Relaxed structures: Pnma Sr2Ge(001) on Fm-3m KH(100)

3 cells of Sr2Ge(001) on 8 of KH(100), with [100] along [011]; the film is strained by +3.1% and −1.9% in the plane and −0.4% along its normal. The learned potential PET-MAD placed the film on the substrate, for up to three pairs of terminations. DFT then relaxed up to 6 Å on each side of the interface, with the rest of the substrate held and the rest of the film rigid, and the same atoms of each slab alone.

The interface (30 Ge, 56 H, 56 K and 60 Sr atoms), relaxed in r2SCAN+rVV10:
202
Lattice="7.9528 0 0 0 15.9056 0 0 0 56" pbc="T T F"
K 0 0 7.084
K 3.976 0 7.084
H 1.983 1.987 7.13
H 5.959 1.987 7.13
K 0 3.976 7.084
K 3.976 3.976 7.084
H 1.983 5.963 7.13
H 5.959 5.963 7.13
K 0 7.953 7.084
K 3.976 7.953 7.084
H 1.983 9.94 7.13
H 5.959 9.94 7.13
K 0 11.929 7.084
K 3.976 11.929 7.084
H 1.983 13.916 7.13
H 5.959 13.916 7.13
H 3.975 0.004 9.894
H 7.951 0.004 9.894
K 1.997 1.996 9.897
K 5.974 1.996 9.897
H 3.975 3.98 9.894
H 7.951 3.98 9.894
K 1.997 5.972 9.897
K 5.974 5.972 9.897
H 3.975 7.957 9.894
H 7.951 7.957 9.894
K 1.997 9.949 9.897
K 5.974 9.949 9.897
H 3.975 11.933 9.894
H 7.951 11.933 9.894
K 1.997 13.925 9.897
K 5.974 13.925 9.897
K 0 0 12.704
K 3.976 0 12.704
H 1.988 1.988 12.704
H 5.965 1.988 12.704
K 0 3.976 12.704
K 3.976 3.976 12.704
H 1.988 5.965 12.704
H 5.965 5.965 12.704
K 0 7.953 12.704
K 3.976 7.953 12.704
H 1.988 9.941 12.704
H 5.965 9.941 12.704
K 0 11.929 12.704
K 3.976 11.929 12.704
H 1.988 13.917 12.704
H 5.965 13.917 12.704
H 0 0 15.516
H 3.976 0 15.516
K 1.988 1.988 15.516
K 5.965 1.988 15.516
H 0 3.976 15.516
H 3.976 3.976 15.516
K 1.988 5.965 15.516
K 5.965 5.965 15.516
H 0 7.953 15.516
H 3.976 7.953 15.516
K 1.988 9.941 15.516
K 5.965 9.941 15.516
H 0 11.929 15.516
H 3.976 11.929 15.516
K 1.988 13.917 15.516
K 5.965 13.917 15.516
K 0 0 18.328
K 3.976 0 18.328
H 1.988 1.988 18.328
H 5.965 1.988 18.328
K 0 3.976 18.328
K 3.976 3.976 18.328
H 1.988 5.965 18.328
H 5.965 5.965 18.328
K 0 7.953 18.328
K 3.976 7.953 18.328
H 1.988 9.941 18.328
H 5.965 9.941 18.328
K 0 11.929 18.328
K 3.976 11.929 18.328
H 1.988 13.917 18.328
H 5.965 13.917 18.328
K 5.947 5.938 21.028
K 2.069 9.939 20.992
K 5.947 13.946 21.034
H 7.857 7.934 21.058
K 5.91 9.944 21.121
H 7.858 11.949 21.067
K 2.003 1.992 21.209
K 5.946 1.99 21.218
H 0.01 4.033 21.167
H 3.969 4.015 21.249
K 2.033 6.054 21.223
H 4.081 7.921 21.152
H 4.076 11.962 21.154
K 2.03 13.833 21.221
H 0.009 15.854 21.166
H 3.967 15.87 21.251
H 1.878 9.936 23.452
K 7.897 8.15 23.711
K 7.911 11.734 23.727
H 6.089 1.995 23.91
K 0.123 4.061 23.929
K 0.124 15.843 23.925
H 1.834 6.307 23.994
H 1.839 13.593 23.997
H 1.845 2 24.165
K 3.881 0.03 24.34
K 3.888 3.953 24.343
K 3.832 8.168 24.432
H 6.032 9.948 24.355
K 3.823 11.711 24.413
H 6.948 5.988 25.293
H 6.952 13.924 25.296
Sr 1.142 6.986 26.682
Sr 1.147 12.944 26.684
Sr 1.371 2.01 26.861
Ge 2.853 9.964 27.274
Sr 6.117 9.965 27.317
Ge 3.017 4.64 27.532
Sr 6.149 4.806 27.481
Sr 6.149 15.123 27.478
Ge 3.017 15.29 27.535
Sr 4.009 2.012 29.133
Sr 3.802 7.391 29.064
Sr 3.804 12.538 29.064
Ge 7.13 2.014 29.153
Ge 7.009 7.357 29.201
Ge 7.009 12.577 29.202
Sr 1.047 9.969 29.878
Sr 1.155 4.627 30.037
Sr 1.153 15.309 30.038
Sr 5.136 4.722 31.394
Sr 5.168 9.962 31.392
Sr 5.135 15.2 31.394
Ge 3.057 1.999 32.147
Ge 3.057 7.301 32.147
Ge 3.057 12.603 32.147
Sr 7.808 2.014 32.295
Sr 7.808 7.316 32.295
Sr 7.808 12.618 32.295
Sr 2.306 4.652 33.839
Sr 2.306 9.953 33.839
Sr 2.306 15.255 33.839
Ge 7.056 4.668 33.987
Ge 7.056 9.97 33.987
Ge 7.056 15.272 33.987
Sr 4.941 1.995 34.748
Sr 4.941 7.297 34.748
Sr 4.941 12.599 34.748
Sr 0.968 1.987 36.148
Sr 0.968 7.289 36.148
Sr 0.968 12.591 36.148
Ge 3.085 4.663 36.906
Ge 3.085 9.965 36.906
Ge 3.085 15.266 36.906
Sr 6.287 4.652 37.056
Sr 6.287 9.954 37.056
Sr 6.287 15.256 37.056
Sr 3.831 2.012 38.604
Sr 3.831 7.314 38.604
Sr 3.831 12.616 38.604
Ge 7.034 2 38.752
Ge 7.034 7.302 38.752
Ge 7.034 12.604 38.752
Sr 1.196 4.67 39.514
Sr 1.196 9.972 39.514
Sr 1.196 15.274 39.514
Sr 5.173 4.67 40.91
Sr 5.173 9.972 40.91
Sr 5.173 15.274 40.91
Ge 3.057 1.999 41.674
Ge 3.057 7.301 41.674
Ge 3.057 12.603 41.674
Sr 7.808 2.014 41.822
Sr 7.808 7.316 41.822
Sr 7.808 12.618 41.822
Sr 2.306 4.652 43.366
Sr 2.306 9.953 43.366
Sr 2.306 15.255 43.366
Ge 7.056 4.668 43.514
Ge 7.056 9.97 43.514
Ge 7.056 15.272 43.514
Sr 4.941 1.995 44.275
Sr 4.941 7.297 44.275
Sr 4.941 12.599 44.275
Sr 1.038 1.991 45.695
Sr 1.038 7.293 45.695
Sr 1.038 12.595 45.695
Ge 3.006 4.645 46.54
Sr 6.185 4.645 46.53
Ge 3.006 9.947 46.54
Sr 6.185 9.947 46.53
Ge 3.006 15.249 46.54
Sr 6.185 15.249 46.53
Ge 7.103 1.998 48.134
Ge 7.103 7.3 48.134
Ge 7.103 12.602 48.134
Sr 4.018 1.989 48.305
Sr 4.018 7.291 48.305
Sr 4.018 12.593 48.305
Sr 0.741 4.649 48.94
Sr 0.741 9.95 48.94
Sr 0.741 15.252 48.94

The strained slab of Pnma Sr2Ge(001) alone (30 Ge and 60 Sr atoms), relaxed in r2SCAN+rVV10:
90
Lattice="7.9528 0 0 0 15.9056 0 0 0 35.84" pbc="T T F"
Sr 1.434 2.019 6.805
Sr 1.433 7.321 6.807
Sr 1.433 12.623 6.807
Sr 6.126 4.672 7.48
Sr 6.125 9.972 7.481
Sr 6.126 15.272 7.48
Ge 3.005 4.669 7.623
Ge 3.003 9.971 7.624
Ge 3.005 15.272 7.622
Sr 3.938 2.016 9.217
Ge 7.124 2.02 9.201
Sr 3.933 7.318 9.218
Ge 7.122 7.322 9.204
Sr 3.933 12.621 9.218
Ge 7.122 12.625 9.203
Sr 1.12 4.667 10.062
Sr 1.118 9.973 10.063
Sr 1.119 15.279 10.061
Sr 5.144 4.666 11.49
Sr 5.144 9.964 11.489
Sr 5.144 15.263 11.49
Ge 3.078 2.002 12.24
Ge 3.078 7.304 12.24
Ge 3.078 12.606 12.24
Sr 7.829 2.017 12.388
Sr 7.829 7.319 12.388
Sr 7.829 12.621 12.388
Sr 2.327 4.655 13.932
Sr 2.327 9.957 13.932
Sr 2.327 15.259 13.932
Ge 7.077 4.672 14.08
Ge 7.077 9.974 14.08
Ge 7.077 15.276 14.08
Sr 4.962 1.999 14.842
Sr 4.962 7.301 14.842
Sr 4.962 12.602 14.842
Sr 0.989 1.991 16.241
Sr 0.989 7.293 16.241
Sr 0.989 12.594 16.241
Ge 3.106 4.666 16.999
Ge 3.106 9.968 16.999
Ge 3.106 15.27 16.999
Sr 6.308 4.656 17.15
Sr 6.308 9.958 17.15
Sr 6.308 15.26 17.15
Sr 3.852 2.016 18.697
Sr 3.852 7.318 18.697
Sr 3.852 12.619 18.697
Ge 7.055 2.004 18.845
Ge 7.055 7.305 18.845
Ge 7.055 12.607 18.845
Sr 1.217 4.674 19.607
Sr 1.217 9.976 19.607
Sr 1.217 15.277 19.607
Sr 5.194 4.674 21.003
Sr 5.194 9.975 21.003
Sr 5.194 15.277 21.003
Ge 3.078 2.002 21.767
Ge 3.078 7.304 21.767
Ge 3.078 12.606 21.767
Sr 7.829 2.017 21.915
Sr 7.829 7.319 21.915
Sr 7.829 12.621 21.915
Sr 2.327 4.655 23.459
Sr 2.327 9.957 23.459
Sr 2.327 15.259 23.459
Ge 7.077 4.672 23.607
Ge 7.077 9.974 23.607
Ge 7.077 15.276 23.607
Sr 4.962 1.999 24.369
Sr 4.962 7.301 24.369
Sr 4.962 12.602 24.369
Sr 1.059 1.994 25.788
Sr 1.059 7.296 25.788
Sr 1.059 12.598 25.788
Ge 3.027 4.649 26.633
Sr 6.206 4.648 26.623
Ge 3.027 9.951 26.633
Sr 6.206 9.95 26.623
Ge 3.027 15.252 26.633
Sr 6.206 15.252 26.623
Ge 7.124 2.002 28.227
Ge 7.124 7.304 28.227
Ge 7.124 12.605 28.227
Sr 4.039 1.993 28.398
Sr 4.039 7.295 28.398
Sr 4.039 12.597 28.398
Sr 0.762 4.652 29.033
Sr 0.762 9.954 29.033
Sr 0.762 15.256 29.033
